Relaxed structures: Na2CaOF2

In Na2CaOF2, one Na atom in 8 was replaced by Li, Ag or Cd. All runs used one cell of 24 atoms, in which the atoms and the lattice relaxed.

Na2CaOF2 (P4/mmm), relaxed in PBE (Quantum ESPRESSO):
{"group": "P4/mmm", "cell": {"a": 4.709, "c": 4.595}, "sites": [["Ca", "1d", 0.5, 0.5, 0.5], ["F", "2e", 0, 0.5, 0.5], ["Na", "2f", 0, 0.5, 0], ["O", "1c", 0.5, 0.5, 0]]}

Li substituting for Na in Na2CaOF2 (P4/mmm), 1 in 8, relaxed in PBE (Quantum ESPRESSO):
{"group": "Immm", "cell": {"a": 9.152, "b": 9.247, "c": 9.434}, "sites": [["Ca", "8n", 0.2486, 0.2458, 0.5], ["F", "4e", 0.2444, 0.5, 0.5], ["F", "4f", 0.2419, 0, 0.5], ["F", "8k", 0.25, 0.25, 0.25], ["Li", "2c", 0, 0, 0.5], ["Na", "2a", 0, 0, 0], ["Na", "2b", 0, 0.5, 0.5], ["Na", "2d", 0, 0.5, 0], ["Na", "8l", 0, 0.2385, 0.2505], ["O", "4g", 0, 0.2499, 0], ["O", "4h", 0, 0.2284, 0.5]]}

Ag substituting for Na in Na2CaOF2 (P4/mmm), 1 in 8, relaxed in PBE (Quantum ESPRESSO):
{"group": "Immm", "cell": {"a": 9.237, "b": 9.365, "c": 9.412}, "sites": [["Ag", "2d", 0, 0.5, 0], ["Ca", "8m", 0.2455, 0.5, 0.2541], ["F", "4i", 0, 0, 0.2598], ["F", "4j", 0, 0.5, 0.2764], ["F", "8k", 0.25, 0.25, 0.25], ["Na", "2a", 0, 0, 0], ["Na", "2b", 0, 0.5, 0.5], ["Na", "2c", 0, 0, 0.5], ["Na", "8n", 0.2332, 0.2498, 0], ["O", "4e", 0.2431, 0, 0], ["O", "4f", 0.2348, 0.5, 0]]}

Cd substituting for Na in Na2CaOF2 (P4/mmm), 1 in 8, relaxed in PBE (Quantum ESPRESSO):
{"group": "Immm", "cell": {"a": 9.357, "b": 9.388, "c": 9.403}, "sites": [["Ca", "8n", 0.2443, 0.2498, 0], ["Cd", "2c", 0, 0, 0.5], ["F", "4e", 0.2446, 0.5, 0.5], ["F", "4f", 0.2336, 0.5, 0], ["F", "8k", 0.25, 0.25, 0.25], ["Na", "2a", 0, 0, 0], ["Na", "2b", 0, 0.5, 0.5], ["Na", "2d", 0, 0.5, 0], ["Na", "8l", 0, 0.2411, 0.249], ["O", "4g", 0, 0.246, 0], ["O", "4h", 0, 0.2408, 0.5]]}
